Relaxed crystal structures

ZrPdSb (Pnma), relaxed in PBE:
{"group": "Pnma", "cell": {"a": 6.854, "b": 4.354, "c": 8.031}, "sites": [["Zr", "4c", 0.0183, 0.25, 0.1957], ["Pd", "4c", 0.1645, 0.25, 0.5729], ["Sb", "4c", 0.2655, 0.25, 0.8931]]}

WOsB (Pnma), relaxed in PBE:
{"group": "Pnma", "cell": {"a": 6.978, "b": 2.838, "c": 7.297}, "sites": [["W", "4c", 0.0114, 0.25, 0.1717], ["Os", "4c", 0.1696, 0.25, 0.5273], ["B", "4c", 0.2625, 0.25, 0.8161]]}

TaOsB (Pnma), relaxed in PBE:
{"group": "Pnma", "cell": {"a": 6.945, "b": 3.011, "c": 7.251}, "sites": [["Ta", "4c", 0.0327, 0.25, 0.1743], ["Os", "4c", 0.1643, 0.25, 0.5433], ["B", "4c", 0.2338, 0.25, 0.851]]}

TaIrB (Pnma), relaxed in PBE:
{"group": "Pnma", "cell": {"a": 6.93, "b": 3.11, "c": 7.13}, "sites": [["Ta", "4c", 0.0362, 0.25, 0.1768], ["Ir", "4c", 0.1702, 0.25, 0.5423], ["B", "4c", 0.2207, 0.25, 0.8609]]}

W2B (Pnma), relaxed in PBE:
{"group": "Pnma", "cell": {"a": 6.19, "b": 3.108, "c": 7.869}, "sites": [["W", "4c", -0.0008, 0.25, 0.1784], ["W", "4c", 0.1629, 0.25, 0.5525], ["B", "4c", 0.2933, 0.25, 0.8341]]}

Re2B (Pnma), relaxed in PBE:
{"group": "Pnma", "cell": {"a": 6.86, "b": 2.848, "c": 7.294}, "sites": [["Re", "4c", 0.008, 0.25, 0.1658], ["Re", "4c", 0.1686, 0.25, 0.5264], ["B", "4c", 0.2699, 0.25, 0.8106]]}
